Relaxed structures from a DFT study of the reaction SiHCl3(g) → SiCl3* + H* (dissociative adsorption) at two neighbouring rebonded atoms at a step's foot (bare Si and bare Si) on otherwise H-covered Si(001)-2×1 with rebonded SB steps

They can include metastable forms and reference structures, such as a clean host or a free molecule. Learned potentials proposed many of the starting structures, and made any amorphous part.

A slab (Cl3H91Si205), relaxed in r2SCAN+rVV10 with the first 128 atoms held:
299
Lattice="15.3748 0 0 0 30.7495 0 0 0 25" pbc="T T F"
H 1.922 0.789 6
H 5.766 0.789 6
H 9.609 0.789 6
H 13.453 0.789 6
H 1.922 3.055 6
H 5.766 3.055 6
H 9.609 3.055 6
H 13.453 3.055 6
H 1.922 4.633 6
H 5.766 4.633 6
H 9.609 4.633 6
H 13.453 4.633 6
H 1.922 6.899 6
H 5.766 6.899 6
H 9.609 6.899 6
H 13.453 6.899 6
H 1.922 8.476 6
H 5.766 8.476 6
H 9.609 8.476 6
H 13.453 8.476 6
H 1.922 10.742 6
H 5.766 10.742 6
H 9.609 10.742 6
H 13.453 10.742 6
H 1.922 12.32 6
H 5.766 12.32 6
H 9.609 12.32 6
H 13.453 12.32 6
H 1.922 14.586 6
H 5.766 14.586 6
H 9.609 14.586 6
H 13.453 14.586 6
H 1.922 16.164 6
H 5.766 16.164 6
H 9.609 16.164 6
H 13.453 16.164 6
H 1.922 18.43 6
H 5.766 18.43 6
H 9.609 18.43 6
H 13.453 18.43 6
H 1.922 20.007 6
H 5.766 20.007 6
H 9.609 20.007 6
H 13.453 20.007 6
H 1.922 22.273 6
H 5.766 22.273 6
H 9.609 22.273 6
H 13.453 22.273 6
H 1.922 23.851 6
H 5.766 23.851 6
H 9.609 23.851 6
H 13.453 23.851 6
H 1.922 26.117 6
H 5.766 26.117 6
H 9.609 26.117 6
H 13.453 26.117 6
H 1.922 27.695 6
H 5.766 27.695 6
H 9.609 27.695 6
H 13.453 27.695 6
H 1.922 29.961 6
H 5.766 29.961 6
H 9.609 29.961 6
H 13.453 29.961 6
Si 1.922 1.922 6.968
Si 5.766 1.922 6.968
Si 9.609 1.922 6.968
Si 13.453 1.922 6.968
Si 1.922 5.766 6.968
Si 5.766 5.766 6.968
Si 9.609 5.766 6.968
Si 13.453 5.766 6.968
Si 1.922 9.609 6.968
Si 5.766 9.609 6.968
Si 9.609 9.609 6.968
Si 13.453 9.609 6.968
Si 1.922 13.453 6.968
Si 5.766 13.453 6.968
Si 9.609 13.453 6.968
Si 13.453 13.453 6.968
Si 1.922 17.297 6.968
Si 5.766 17.297 6.968
Si 9.609 17.297 6.968
Si 13.453 17.297 6.968
Si 1.922 21.14 6.968
Si 5.766 21.14 6.968
Si 9.609 21.14 6.968
Si 13.453 21.14 6.968
Si 1.922 24.984 6.968
Si 5.766 24.984 6.968
Si 9.609 24.984 6.968
Si 13.453 24.984 6.968
Si 1.922 28.828 6.968
Si 5.766 28.828 6.968
Si 9.609 28.828 6.968
Si 13.453 28.828 6.968
Si 0 1.922 8.327
Si 3.844 1.922 8.327
Si 7.687 1.922 8.327
Si 11.531 1.922 8.327
Si 0 5.766 8.327
Si 3.844 5.766 8.327
Si 7.687 5.766 8.327
Si 11.531 5.766 8.327
Si 0 9.609 8.327
Si 3.844 9.609 8.327
Si 7.687 9.609 8.327
Si 11.531 9.609 8.327
Si 0 13.453 8.327
Si 3.844 13.453 8.327
Si 7.687 13.453 8.327
Si 11.531 13.453 8.327
Si 0 17.297 8.327
Si 3.844 17.297 8.327
Si 7.687 17.297 8.327
Si 11.531 17.297 8.327
Si 0 21.14 8.327
Si 3.844 21.14 8.327
Si 7.687 21.14 8.327
Si 11.531 21.14 8.327
Si 0 24.984 8.327
Si 3.844 24.984 8.327
Si 7.687 24.984 8.327
Si 11.531 24.984 8.327
Si 0 28.828 8.327
Si 3.844 28.828 8.327
Si 7.687 28.828 8.327
Si 11.531 28.828 8.327
Si 0.001 3.843 9.629
Si 3.844 3.844 9.63
Si 7.689 3.844 9.631
Si 11.53 3.844 9.631
Si 3.861 11.527 9.614
Si 7.669 11.525 9.619
Si 11.547 11.525 9.621
Si 15.357 11.527 9.613
Si 3.863 26.911 9.616
Si 7.668 26.911 9.616
Si 11.551 26.911 9.616
Si 15.355 26.911 9.616
Si 3.867 15.381 9.667
Si 7.661 15.381 9.668
Si 11.557 15.381 9.668
Si 15.352 15.381 9.667
Si 3.877 19.218 9.711
Si 7.654 19.219 9.711
Si 11.564 19.219 9.711
Si 15.342 19.218 9.711
Si 3.869 23.057 9.669
Si 7.662 23.057 9.669
Si 11.556 23.057 9.669
Si 15.35 23.057 9.669
Si 0 7.716 9.793
Si 3.845 7.717 9.793
Si 7.686 7.717 9.795
Si 11.532 7.717 9.795
Si -0.001 30.718 9.794
Si 3.846 30.719 9.794
Si 7.685 30.719 9.794
Si 11.533 30.719 9.794
Si 1.922 3.843 10.944
Si 5.766 3.842 10.944
Si 9.61 3.845 10.948
Si 13.454 3.842 10.943
Si 1.921 11.497 10.868
Si 9.607 11.496 10.886
Si 9.609 15.389 10.949
Si 1.922 26.94 10.869
Si 9.609 26.94 10.869
Si 5.766 11.58 10.957
Si 13.452 11.579 10.956
Si 1.922 15.381 10.953
Si 1.922 19.218 11.006
Si 9.609 19.221 11.006
Si 1.922 23.056 10.953
Si 9.609 23.057 10.952
Si 5.766 26.857 10.958
Si 13.453 26.857 10.958
Si 5.763 15.431 11.071
Si 13.456 15.431 11.07
Si 5.765 23.009 11.073
Si 13.453 23.009 11.073
Si 9.609 7.75 11.237
Si 1.922 7.756 11.234
Si 5.765 7.772 11.242
Si 13.454 7.771 11.241
Si 5.765 19.219 11.174
Si 13.453 19.219 11.174
Si 1.922 30.679 11.234
Si 5.765 30.658 11.244
Si 9.609 30.678 11.233
Si 13.454 30.657 11.244
Si 1.922 13.393 12.161
Si 9.608 13.406 12.158
Si 1.922 25.043 12.161
Si 9.609 25.044 12.161
Si 5.758 13.473 12.334
Si 13.461 13.474 12.332
Si 1.922 17.269 12.304
Si 9.609 17.273 12.305
Si 1.922 21.168 12.304
Si 9.609 21.17 12.304
Si 5.766 24.967 12.338
Si 13.453 24.967 12.338
Si 1.922 2.009 12.428
Si 5.765 2.002 12.425
Si 9.609 2.007 12.427
Si 13.455 2 12.424
Si 1.922 5.676 12.429
Si 5.766 5.681 12.427
Si 9.611 5.675 12.441
Si 13.454 5.68 12.427
Si 1.921 9.848 12.523
Si 9.606 9.828 12.54
Si 1.922 28.588 12.525
Si 9.609 28.588 12.525
Si 5.758 9.87 12.552
Si 13.464 9.868 12.55
Si 5.765 17.273 12.556
Si 13.454 17.273 12.556
Si 5.765 21.165 12.556
Si 13.453 21.165 12.556
Si 5.765 28.557 12.559
Si 13.453 28.557 12.559
Si -0.001 2.636 13.641
Si 3.846 2.637 13.641
Si 7.686 2.633 13.641
Si 11.534 2.631 13.639
Si -0.001 5.047 13.642
Si 3.846 5.048 13.642
Si 7.683 5.044 13.646
Si 11.538 5.041 13.646
Si 0.064 13.132 13.569
Si 3.779 13.132 13.568
Si 7.746 13.154 13.556
Si 11.473 13.155 13.552
Si 0.062 25.303 13.567
Si 3.781 25.303 13.567
Si 7.75 25.304 13.567
Si 11.469 25.304 13.567
Si 0.025 10.633 13.736
Si 3.818 10.632 13.735
Si 7.7 10.653 13.692
Si 11.519 10.658 13.67
Si 0.024 27.802 13.736
Si 3.82 27.802 13.736
Si 7.711 27.802 13.736
Si 11.507 27.802 13.736
Si 0.116 17.181 13.804
Si 3.728 17.18 13.805
Si 7.802 17.185 13.805
Si 11.416 17.185 13.804
Si 0.116 21.256 13.804
Si 3.728 21.256 13.804
Si 7.803 21.259 13.804
Si 11.416 21.258 13.803
Si 0.711 15.067 14.901
Si 3.132 15.067 14.901
Si 8.399 15.073 14.904
Si 10.82 15.073 14.903
Si 0.712 23.37 14.901
Si 3.132 23.37 14.901
Si 8.399 23.371 14.901
Si 10.82 23.371 14.901
H -0.001 2.109 15.038
H 3.845 2.11 15.039
H 7.686 2.106 15.038
H 11.534 2.104 15.036
H -0.001 5.574 15.04
H 3.845 5.574 15.04
H 7.675 5.559 15.047
H 11.55 5.552 15.048
Si 0.714 19.219 14.981
Si 3.129 19.219 14.981
Si 8.402 19.222 14.981
Si 10.817 19.222 14.981
H 0.037 10.14 15.145
H 3.802 10.14 15.143
H 0.039 28.293 15.146
H 3.804 28.293 15.146
H 7.727 28.294 15.146
H 11.492 28.294 15.146
Cl 9.716 7.973 15.817
H 9.609 10.865 15.839
H 0.226 15.067 16.314
H 3.616 15.067 16.314
H 7.914 15.068 16.317
H 11.309 15.069 16.315
H 0.227 23.369 16.314
H 3.616 23.369 16.314
H 7.915 23.37 16.314
H 11.304 23.37 16.314
H 0.221 19.219 16.391
H 3.622 19.219 16.391
H 7.909 19.221 16.391
H 11.31 19.221 16.391
Si 9.88 9.765 16.775
Cl 11.748 9.942 17.556
Cl 8.519 9.832 18.282

A slab (Cl3H91Si205), relaxed in r2SCAN+rVV10 with the first 128 atoms held:
299
Lattice="15.3748 0 0 0 30.7495 0 0 0 25" pbc="T T F"
H 1.922 0.789 6
H 5.766 0.789 6
H 9.609 0.789 6
H 13.453 0.789 6
H 1.922 3.055 6
H 5.766 3.055 6
H 9.609 3.055 6
H 13.453 3.055 6
H 1.922 4.633 6
H 5.766 4.633 6
H 9.609 4.633 6
H 13.453 4.633 6
H 1.922 6.899 6
H 5.766 6.899 6
H 9.609 6.899 6
H 13.453 6.899 6
H 1.922 8.476 6
H 5.766 8.476 6
H 9.609 8.476 6
H 13.453 8.476 6
H 1.922 10.742 6
H 5.766 10.742 6
H 9.609 10.742 6
H 13.453 10.742 6
H 1.922 12.32 6
H 5.766 12.32 6
H 9.609 12.32 6
H 13.453 12.32 6
H 1.922 14.586 6
H 5.766 14.586 6
H 9.609 14.586 6
H 13.453 14.586 6
H 1.922 16.164 6
H 5.766 16.164 6
H 9.609 16.164 6
H 13.453 16.164 6
H 1.922 18.43 6
H 5.766 18.43 6
H 9.609 18.43 6
H 13.453 18.43 6
H 1.922 20.007 6
H 5.766 20.007 6
H 9.609 20.007 6
H 13.453 20.007 6
H 1.922 22.273 6
H 5.766 22.273 6
H 9.609 22.273 6
H 13.453 22.273 6
H 1.922 23.851 6
H 5.766 23.851 6
H 9.609 23.851 6
H 13.453 23.851 6
H 1.922 26.117 6
H 5.766 26.117 6
H 9.609 26.117 6
H 13.453 26.117 6
H 1.922 27.695 6
H 5.766 27.695 6
H 9.609 27.695 6
H 13.453 27.695 6
H 1.922 29.961 6
H 5.766 29.961 6
H 9.609 29.961 6
H 13.453 29.961 6
Si 1.922 1.922 6.968
Si 5.766 1.922 6.968
Si 9.609 1.922 6.968
Si 13.453 1.922 6.968
Si 1.922 5.766 6.968
Si 5.766 5.766 6.968
Si 9.609 5.766 6.968
Si 13.453 5.766 6.968
Si 1.922 9.609 6.968
Si 5.766 9.609 6.968
Si 9.609 9.609 6.968
Si 13.453 9.609 6.968
Si 1.922 13.453 6.968
Si 5.766 13.453 6.968
Si 9.609 13.453 6.968
Si 13.453 13.453 6.968
Si 1.922 17.297 6.968
Si 5.766 17.297 6.968
Si 9.609 17.297 6.968
Si 13.453 17.297 6.968
Si 1.922 21.14 6.968
Si 5.766 21.14 6.968
Si 9.609 21.14 6.968
Si 13.453 21.14 6.968
Si 1.922 24.984 6.968
Si 5.766 24.984 6.968
Si 9.609 24.984 6.968
Si 13.453 24.984 6.968
Si 1.922 28.828 6.968
Si 5.766 28.828 6.968
Si 9.609 28.828 6.968
Si 13.453 28.828 6.968
Si 0 1.922 8.327
Si 3.844 1.922 8.327
Si 7.687 1.922 8.327
Si 11.531 1.922 8.327
Si 0 5.766 8.327
Si 3.844 5.766 8.327
Si 7.687 5.766 8.327
Si 11.531 5.766 8.327
Si 0 9.609 8.327
Si 3.844 9.609 8.327
Si 7.687 9.609 8.327
Si 11.531 9.609 8.327
Si 0 13.453 8.327
Si 3.844 13.453 8.327
Si 7.687 13.453 8.327
Si 11.531 13.453 8.327
Si 0 17.297 8.327
Si 3.844 17.297 8.327
Si 7.687 17.297 8.327
Si 11.531 17.297 8.327
Si 0 21.14 8.327
Si 3.844 21.14 8.327
Si 7.687 21.14 8.327
Si 11.531 21.14 8.327
Si 0 24.984 8.327
Si 3.844 24.984 8.327
Si 7.687 24.984 8.327
Si 11.531 24.984 8.327
Si 0 28.828 8.327
Si 3.844 28.828 8.327
Si 7.687 28.828 8.327
Si 11.531 28.828 8.327
Si 0.001 3.844 9.63
Si 3.844 3.844 9.63
Si 7.688 3.844 9.631
Si 11.531 3.844 9.631
Si 3.861 11.527 9.614
Si 7.67 11.525 9.62
Si 11.548 11.525 9.621
Si 15.358 11.527 9.613
Si 3.863 26.911 9.616
Si 7.668 26.911 9.616
Si 11.551 26.911 9.616
Si 15.355 26.911 9.616
Si 3.867 15.381 9.667
Si 7.661 15.381 9.668
Si 11.557 15.381 9.668
Si 15.352 15.381 9.667
Si 3.877 19.218 9.711
Si 7.654 19.219 9.711
Si 11.564 19.219 9.711
Si 15.342 19.218 9.711
Si 3.869 23.057 9.669
Si 7.663 23.057 9.669
Si 11.556 23.057 9.669
Si 15.35 23.057 9.669
Si 0 7.716 9.793
Si 3.844 7.717 9.793
Si 7.685 7.717 9.794
Si 11.533 7.717 9.794
Si 3.846 30.719 9.794
Si 7.685 30.719 9.794
Si 11.533 30.719 9.794
Si 15.373 30.719 9.794
Si 1.922 3.843 10.944
Si 5.766 3.843 10.945
Si 9.61 3.844 10.947
Si 13.453 3.842 10.944
Si 1.922 11.497 10.868
Si 9.608 11.496 10.887
Si 9.609 15.389 10.949
Si 1.922 26.94 10.869
Si 9.609 26.94 10.869
Si 5.766 11.581 10.956
Si 13.453 11.58 10.955
Si 1.922 15.381 10.954
Si 1.922 19.218 11.006
Si 9.609 19.22 11.006
Si 1.922 23.056 10.953
Si 9.609 23.057 10.953
Si 5.766 26.857 10.958
Si 13.453 26.857 10.958
Si 5.763 15.431 11.071
Si 13.456 15.432 11.07
Si 5.766 23.009 11.073
Si 13.453 23.009 11.073
Si 9.609 7.749 11.235
Si 1.922 7.756 11.235
Si 5.765 7.772 11.241
Si 13.455 7.771 11.24
Si 5.766 19.219 11.174
Si 13.453 19.219 11.174
Si 1.922 30.679 11.234
Si 5.765 30.659 11.245
Si 9.609 30.679 11.234
Si 13.454 30.658 11.244
Si 1.922 13.393 12.161
Si 9.609 13.406 12.159
Si 1.922 25.043 12.161
Si 9.609 25.044 12.161
Si 5.758 13.473 12.334
Si 13.462 13.474 12.332
Si 1.922 17.269 12.304
Si 9.609 17.272 12.305
Si 1.922 21.168 12.304
Si 9.609 21.169 12.304
Si 5.766 24.967 12.338
Si 13.453 24.967 12.338
Si 1.922 2.009 12.428
Si 5.766 2.002 12.426
Si 9.609 2.008 12.428
Si 13.454 2.001 12.425
Si 1.922 5.676 12.429
Si 5.766 5.682 12.428
Si 9.61 5.675 12.438
Si 13.454 5.681 12.428
Si 1.921 9.848 12.524
Si 9.605 9.826 12.541
Si 13.465 9.868 12.548
Si 1.922 28.588 12.525
Si 9.609 28.588 12.525
Si 5.756 9.87 12.551
Si 5.765 17.273 12.556
Si 13.454 17.273 12.556
Si 5.765 21.165 12.556
Si 13.453 21.165 12.556
Si 5.765 28.557 12.559
Si 13.453 28.557 12.559
Si -0.001 2.637 13.642
Si 3.845 2.637 13.642
Si 7.686 2.636 13.642
Si 11.534 2.634 13.641
Si -0.001 5.048 13.643
Si 3.845 5.048 13.643
Si 7.684 5.046 13.646
Si 11.536 5.044 13.646
Si 0.064 13.132 13.569
Si 3.779 13.132 13.569
Si 7.745 13.153 13.555
Si 11.474 13.155 13.553
Si 0.062 25.303 13.567
Si 3.781 25.303 13.567
Si 7.75 25.304 13.567
Si 11.469 25.304 13.567
Si 0.025 10.633 13.737
Si 3.818 10.633 13.735
Si 7.698 10.653 13.689
Si 11.519 10.657 13.668
Si 0.024 27.802 13.736
Si 3.82 27.802 13.736
Si 7.711 27.802 13.736
Si 11.507 27.802 13.736
Si 0.116 17.181 13.805
Si 3.728 17.181 13.805
Si 7.803 17.184 13.805
Si 11.416 17.184 13.805
Si 0.116 21.256 13.804
Si 3.728 21.256 13.804
Si 7.803 21.258 13.804
Si 11.416 21.258 13.804
Si 0.712 15.067 14.902
Si 3.132 15.067 14.901
Si 8.399 15.072 14.904
Si 10.82 15.072 14.904
Si 0.712 23.37 14.901
Si 3.132 23.37 14.901
Si 8.399 23.371 14.901
Si 10.819 23.371 14.901
H 0 2.11 15.039
H 3.845 2.111 15.039
H 7.686 2.108 15.039
H 11.533 2.107 15.038
H -0.001 5.574 15.04
H 3.845 5.575 15.04
H 7.681 5.565 15.046
H 11.543 5.558 15.047
Si 0.715 19.219 14.981
Si 3.129 19.219 14.981
Si 8.402 19.222 14.981
Si 10.817 19.221 14.981
H 0.037 10.141 15.146
H 3.805 10.14 15.144
H 0.04 28.293 15.146
H 3.804 28.293 15.146
H 7.727 28.294 15.146
H 11.492 28.294 15.146
H 9.578 10.961 15.792
Cl 9.828 8.092 16.022
H 0.227 15.067 16.315
H 3.617 15.067 16.314
H 7.912 15.068 16.316
H 11.307 15.067 16.317
H 0.227 23.369 16.314
H 3.617 23.369 16.314
H 7.914 23.37 16.314
H 11.304 23.37 16.314
H 0.221 19.219 16.391
H 3.623 19.219 16.391
H 7.908 19.221 16.391
H 11.31 19.22 16.391
Si 9.921 9.965 16.817
Cl 11.786 10.312 17.547
Cl 8.579 10.104 18.337

A slab (Cl3H91Si205), relaxed in r2SCAN+rVV10 with the first 128 atoms held:
299
Lattice="15.3748 0 0 0 30.7495 0 0 0 25" pbc="T T F"
H 1.922 0.789 6
H 5.766 0.789 6
H 9.609 0.789 6
H 13.453 0.789 6
H 1.922 3.055 6
H 5.766 3.055 6
H 9.609 3.055 6
H 13.453 3.055 6
H 1.922 4.633 6
H 5.766 4.633 6
H 9.609 4.633 6
H 13.453 4.633 6
H 1.922 6.899 6
H 5.766 6.899 6
H 9.609 6.899 6
H 13.453 6.899 6
H 1.922 8.476 6
H 5.766 8.476 6
H 9.609 8.476 6
H 13.453 8.476 6
H 1.922 10.742 6
H 5.766 10.742 6
H 9.609 10.742 6
H 13.453 10.742 6
H 1.922 12.32 6
H 5.766 12.32 6
H 9.609 12.32 6
H 13.453 12.32 6
H 1.922 14.586 6
H 5.766 14.586 6
H 9.609 14.586 6
H 13.453 14.586 6
H 1.922 16.164 6
H 5.766 16.164 6
H 9.609 16.164 6
H 13.453 16.164 6
H 1.922 18.43 6
H 5.766 18.43 6
H 9.609 18.43 6
H 13.453 18.43 6
H 1.922 20.007 6
H 5.766 20.007 6
H 9.609 20.007 6
H 13.453 20.007 6
H 1.922 22.273 6
H 5.766 22.273 6
H 9.609 22.273 6
H 13.453 22.273 6
H 1.922 23.851 6
H 5.766 23.851 6
H 9.609 23.851 6
H 13.453 23.851 6
H 1.922 26.117 6
H 5.766 26.117 6
H 9.609 26.117 6
H 13.453 26.117 6
H 1.922 27.695 6
H 5.766 27.695 6
H 9.609 27.695 6
H 13.453 27.695 6
H 1.922 29.961 6
H 5.766 29.961 6
H 9.609 29.961 6
H 13.453 29.961 6
Si 1.922 1.922 6.968
Si 5.766 1.922 6.968
Si 9.609 1.922 6.968
Si 13.453 1.922 6.968
Si 1.922 5.766 6.968
Si 5.766 5.766 6.968
Si 9.609 5.766 6.968
Si 13.453 5.766 6.968
Si 1.922 9.609 6.968
Si 5.766 9.609 6.968
Si 9.609 9.609 6.968
Si 13.453 9.609 6.968
Si 1.922 13.453 6.968
Si 5.766 13.453 6.968
Si 9.609 13.453 6.968
Si 13.453 13.453 6.968
Si 1.922 17.297 6.968
Si 5.766 17.297 6.968
Si 9.609 17.297 6.968
Si 13.453 17.297 6.968
Si 1.922 21.14 6.968
Si 5.766 21.14 6.968
Si 9.609 21.14 6.968
Si 13.453 21.14 6.968
Si 1.922 24.984 6.968
Si 5.766 24.984 6.968
Si 9.609 24.984 6.968
Si 13.453 24.984 6.968
Si 1.922 28.828 6.968
Si 5.766 28.828 6.968
Si 9.609 28.828 6.968
Si 13.453 28.828 6.968
Si 0 1.922 8.327
Si 3.844 1.922 8.327
Si 7.687 1.922 8.327
Si 11.531 1.922 8.327
Si 0 5.766 8.327
Si 3.844 5.766 8.327
Si 7.687 5.766 8.327
Si 11.531 5.766 8.327
Si 0 9.609 8.327
Si 3.844 9.609 8.327
Si 7.687 9.609 8.327
Si 11.531 9.609 8.327
Si 0 13.453 8.327
Si 3.844 13.453 8.327
Si 7.687 13.453 8.327
Si 11.531 13.453 8.327
Si 0 17.297 8.327
Si 3.844 17.297 8.327
Si 7.687 17.297 8.327
Si 11.531 17.297 8.327
Si 0 21.14 8.327
Si 3.844 21.14 8.327
Si 7.687 21.14 8.327
Si 11.531 21.14 8.327
Si 0 24.984 8.327
Si 3.844 24.984 8.327
Si 7.687 24.984 8.327
Si 11.531 24.984 8.327
Si 0 28.828 8.327
Si 3.844 28.828 8.327
Si 7.687 28.828 8.327
Si 11.531 28.828 8.327
Si 0 3.844 9.63
Si 3.843 3.843 9.63
Si 7.688 3.844 9.631
Si 11.53 3.844 9.631
Si 3.862 11.527 9.613
Si 7.671 11.525 9.621
Si 11.55 11.525 9.62
Si 15.359 11.527 9.614
Si 3.863 26.911 9.616
Si 7.668 26.911 9.616
Si 11.551 26.911 9.616
Si 15.355 26.911 9.616
Si 3.867 15.381 9.667
Si 7.661 15.381 9.668
Si 11.558 15.382 9.667
Si 15.352 15.381 9.668
Si 3.876 19.218 9.711
Si 7.654 19.219 9.711
Si 11.564 19.219 9.711
Si 15.342 19.218 9.711
Si 3.868 23.057 9.669
Si 7.662 23.057 9.669
Si 11.556 23.057 9.669
Si 15.35 23.057 9.669
Si 0 7.717 9.793
Si 3.844 7.716 9.793
Si 7.686 7.717 9.794
Si 11.533 7.717 9.794
Si 3.845 30.719 9.794
Si 7.685 30.719 9.794
Si 11.533 30.719 9.794
Si 15.373 30.719 9.794
Si 1.921 3.843 10.944
Si 5.765 3.842 10.944
Si 9.609 3.844 10.947
Si 13.452 3.843 10.945
Si 1.923 11.497 10.868
Si 9.611 11.497 10.886
Si 9.61 15.39 10.949
Si 1.922 26.94 10.869
Si 9.609 26.94 10.869
Si 5.766 11.58 10.956
Si 13.453 11.581 10.956
Si 1.922 15.381 10.954
Si 1.922 19.218 11.006
Si 9.609 19.221 11.006
Si 1.922 23.056 10.953
Si 9.609 23.057 10.952
Si 5.765 26.857 10.957
Si 13.453 26.857 10.958
Si 5.763 15.432 11.07
Si 13.455 15.432 11.071
Si 5.765 23.009 11.073
Si 13.453 23.009 11.073
Si 9.609 7.749 11.236
Si 1.922 7.756 11.235
Si 5.764 7.77 11.24
Si 13.454 7.771 11.241
Si 5.765 19.219 11.174
Si 13.453 19.22 11.174
Si 1.922 30.679 11.234
Si 5.764 30.657 11.243
Si 9.61 30.678 11.233
Si 13.453 30.659 11.245
Si 1.923 13.393 12.161
Si 9.61 13.407 12.159
Si 1.922 25.043 12.161
Si 9.609 25.044 12.161
Si 5.757 13.474 12.333
Si 13.461 13.474 12.334
Si 1.922 17.269 12.304
Si 9.609 17.273 12.305
Si 1.922 21.168 12.304
Si 9.609 21.17 12.304
Si 5.765 24.967 12.338
Si 13.453 24.967 12.338
Si 1.921 2.009 12.428
Si 5.764 2 12.424
Si 9.61 2.007 12.428
Si 13.453 2.002 12.426
Si 1.921 5.676 12.429
Si 5.764 5.68 12.427
Si 9.607 5.675 12.439
Si 13.452 5.682 12.428
Si 1.924 9.848 12.524
Si 9.611 9.826 12.539
Si 5.755 9.868 12.549
Si 13.464 9.869 12.55
Si 1.922 28.588 12.525
Si 9.609 28.588 12.525
Si 5.765 17.273 12.556
Si 13.454 17.274 12.556
Si 5.765 21.165 12.556
Si 13.453 21.166 12.556
Si 5.765 28.557 12.559
Si 13.453 28.557 12.559
Si 3.845 2.636 13.641
Si 7.684 2.63 13.638
Si 11.532 2.635 13.642
Si 15.373 2.637 13.642
Si 3.844 5.047 13.643
Si 7.681 5.04 13.645
Si 11.534 5.046 13.648
Si 15.373 5.048 13.643
Si 0.065 13.132 13.569
Si 3.78 13.132 13.569
Si 7.745 13.157 13.554
Si 11.473 13.155 13.556
Si 0.062 25.303 13.567
Si 3.781 25.303 13.567
Si 7.75 25.304 13.567
Si 11.469 25.304 13.567
Si 0.027 10.633 13.734
Si 3.82 10.633 13.737
Si 7.701 10.659 13.67
Si 11.519 10.653 13.683
Si 0.024 27.802 13.736
Si 3.82 27.802 13.736
Si 7.711 27.802 13.736
Si 11.507 27.802 13.736
Si 0.116 17.181 13.805
Si 3.728 17.181 13.805
Si 7.803 17.184 13.804
Si 11.416 17.186 13.804
Si 0.116 21.256 13.804
Si 3.728 21.256 13.804
Si 7.803 21.258 13.803
Si 11.416 21.259 13.803
Si 0.712 15.067 14.902
Si 3.133 15.067 14.902
Si 8.399 15.073 14.904
Si 10.82 15.075 14.904
Si 0.712 23.37 14.901
Si 3.132 23.37 14.901
Si 8.399 23.371 14.901
Si 10.819 23.371 14.901
H -0.001 2.111 15.039
H 3.844 2.109 15.038
H 7.684 2.104 15.036
H 11.532 2.107 15.039
H 7.669 5.548 15.048
H -0.001 5.575 15.04
H 3.845 5.574 15.04
H 11.539 5.567 15.047
Si 0.715 19.219 14.981
Si 3.129 19.219 14.981
Si 8.402 19.222 14.981
Si 10.817 19.222 14.981
H 0.04 10.139 15.143
H 3.811 10.139 15.146
H 0.039 28.293 15.146
H 3.804 28.293 15.146
H 7.727 28.294 15.146
H 11.491 28.294 15.146
H 9.628 10.885 15.772
Cl 9.405 8.004 15.891
H 0.228 15.067 16.315
H 3.617 15.067 16.315
H 7.911 15.068 16.316
H 11.309 15.072 16.316
H 0.227 23.369 16.314
H 3.616 23.369 16.314
H 7.914 23.37 16.314
H 11.304 23.37 16.314
H 0.221 19.219 16.391
H 3.623 19.219 16.391
H 7.908 19.221 16.39
H 11.31 19.221 16.391
Si 9.3 9.844 16.758
Cl 7.439 10.142 17.519
Cl 10.655 9.929 18.272
